Relaxed surfaces of TmH3C3O6 (R3m)

Miller indices refer to the conventional cell with roughly a = 10.4 Å, c = 3.9 Å. A slab's termination, or an adsorbate's site, needn't be the most stable one. Unless it was free, the lattice is the bulk crystal's, which may come from another functional.

A (11-20) slab (9 C, 9 H, 18 O and 3 Tm atoms), relaxed in r2SCAN:
39
Lattice="3.9102 0 0 1.3034 5.9136 0 0 0 31.7856" pbc="T T F"
H 4.422 3.09 7.517
C 1.035 3.158 8.48
O 2.11 2.535 8.646
O 4.443 3.863 9.407
H 3.212 0.073 10.28
C 0.29 0.431 10.58
O 0.43 1.68 10.73
Tm 2.472 3.238 10.819
O 2.508 5.508 10.77
O 4.436 3.952 12.045
O 2.499 2.067 12.793
C 4.216 4.58 13.125
H 0.553 1.708 13.207
H 3.168 4.751 13.39
C 1.595 1.591 13.518
O 1.199 5.002 13.891
O 1.802 0.979 14.607
Tm 3.734 0.244 15.893
O 3.802 2.548 15.893
H 1.857 3.099 15.893
C 2.902 3.42 15.893
O 3.115 4.668 15.893
O 1.802 0.979 17.178
O 1.199 5.002 17.895
C 1.595 1.591 18.267
H 3.168 4.751 18.396
H 0.553 1.708 18.578
C 4.216 4.58 18.661
O 2.499 2.067 18.992
O 4.436 3.952 19.741
Tm 2.472 3.238 20.966
O 2.508 5.508 21.015
O 0.43 1.68 21.056
C 0.29 0.431 21.205
H 3.212 0.073 21.506
O 4.443 3.863 22.379
O 2.11 2.535 23.14
C 1.035 3.158 23.306
H 4.422 3.09 24.269

A (11-20) slab (12 C, 12 H, 24 O and 4 Tm atoms), relaxed in r2SCAN with the first 18 atoms held:
52
Lattice="3.9102 0 0 1.3034 5.9136 0 0 0 36.907" pbc="T T F"
Tm 3.906 0 15.893
O 3.979 2.309 15.893
H 2.033 2.858 15.893
C 3.079 3.181 15.893
O 3.287 4.429 15.893
O 1.984 0.742 17.178
O 1.373 4.759 17.893
C 1.775 1.367 18.26
H 3.336 4.485 18.368
H 0.729 1.528 18.539
C 4.382 4.323 18.647
O 2.676 1.802 19.014
O 4.591 3.699 19.729
C 0.472 0.224 21.014
O 0.681 1.473 21.014
Tm 2.603 2.957 21.014
O 2.676 5.266 21.014
H 4.64 5.815 21.014
H 0.678 2.862 7.514
C 1.2 2.927 8.477
O 2.276 2.304 8.64
O 4.608 3.63 9.406
H 4.68 5.749 10.297
C 0.458 0.193 10.585
O 0.602 1.443 10.726
Tm 2.639 2.999 10.816
O 2.676 5.27 10.772
O 4.605 3.711 12.044
O 2.669 1.825 12.789
C 4.386 4.336 13.126
H 0.724 1.467 13.208
H 3.338 4.505 13.393
C 1.766 1.35 13.516
O 1.37 4.759 13.891
O 1.975 0.738 14.605
O 4.582 3.695 22.302
O 2.673 1.802 23.016
C 4.373 4.307 23.39
H 0.732 1.548 23.514
H 3.331 4.424 23.699
C 1.779 1.379 23.781
O 1.365 4.782 24.118
O 1.998 0.754 24.862
Tm 0.033 0.042 26.091
O 3.98 2.313 26.135
O 3.208 4.4 26.181
C 3.064 3.15 26.322
H 2.074 2.792 26.61
O 2.001 0.673 27.501
O 4.883 5.261 28.267
C 3.807 5.884 28.43
H 3.284 5.819 29.393

A (11-20) slab (9 C, 9 H, 18 O and 3 Tm atoms), relaxed in r2SCAN+rVV10:
39
Lattice="3.8931 0 0 1.2977 5.8913 0 0 0 31.7259" pbc="T T F"
H 4.389 3.062 7.51
C 1.02 3.135 8.472
O 2.091 2.505 8.643
O 4.418 3.855 9.394
H 3.189 0.071 10.272
C 0.282 0.431 10.579
O 0.42 1.681 10.725
Tm 2.451 3.223 10.81
O 2.496 5.49 10.779
O 4.407 3.931 12.025
O 2.484 2.065 12.78
C 4.186 4.555 13.108
H 0.536 1.704 13.19
H 3.138 4.723 13.376
C 1.578 1.586 13.501
O 1.19 4.975 13.871
O 1.787 0.968 14.586
Tm 3.714 0.236 15.863
O 3.784 2.532 15.863
H 1.834 3.078 15.863
C 2.881 3.401 15.863
O 3.093 4.649 15.863
O 1.787 0.968 17.14
O 1.19 4.975 17.855
C 1.578 1.586 18.225
H 3.138 4.723 18.35
H 0.536 1.704 18.536
C 4.186 4.555 18.618
O 2.484 2.065 18.946
O 4.407 3.931 19.7
Tm 2.451 3.223 20.916
O 2.496 5.49 20.947
O 0.42 1.681 21.001
C 0.282 0.431 21.147
H 3.189 0.071 21.453
O 4.418 3.855 22.332
O 2.091 2.505 23.083
C 1.02 3.135 23.254
H 4.389 3.062 24.215

A (11-20) slab (12 C, 12 H, 24 O and 4 Tm atoms), relaxed in r2SCAN+rVV10 with the first 18 atoms held:
52
Lattice="3.8931 0 0 1.2977 5.8913 0 0 0 36.8279" pbc="T T F"
Tm 0.004 0 15.863
O 3.967 2.299 15.863
H 2.016 2.845 15.863
C 3.064 3.168 15.863
O 3.275 4.416 15.863
O 1.977 0.738 17.141
O 1.372 4.742 17.854
C 1.766 1.362 18.221
H 3.314 4.469 18.327
H 0.719 1.523 18.501
C 4.361 4.307 18.606
O 2.669 1.796 18.974
O 4.572 3.683 19.687
C 0.468 0.222 20.965
O 0.679 1.47 20.965
Tm 2.599 2.946 20.965
O 2.669 5.245 20.965
H 4.612 5.79 20.965
H 0.672 2.846 7.506
C 1.196 2.914 8.469
O 2.267 2.284 8.637
O 4.592 3.629 9.393
H 4.657 5.732 10.301
C 0.458 0.2 10.587
O 0.604 1.451 10.72
Tm 2.628 2.991 10.805
O 2.673 5.257 10.779
O 4.586 3.697 12.025
O 2.663 1.824 12.773
C 4.367 4.32 13.107
H 0.715 1.468 13.189
H 3.319 4.488 13.376
C 1.759 1.349 13.497
O 1.371 4.74 13.871
O 1.969 0.734 14.584
O 4.565 3.679 22.244
O 2.669 1.795 22.957
C 4.354 4.294 23.33
H 0.723 1.543 23.452
H 3.311 4.413 23.639
C 1.771 1.375 23.721
O 1.366 4.77 24.055
O 1.991 0.752 24.803
Tm 0.033 0.045 26.022
O 3.97 2.311 26.048
O 3.199 4.396 26.108
C 3.054 3.146 26.241
H 2.062 2.787 26.527
O 1.997 0.683 27.435
O 4.862 5.229 28.191
C 3.791 5.86 28.359
H 3.268 5.791 29.322
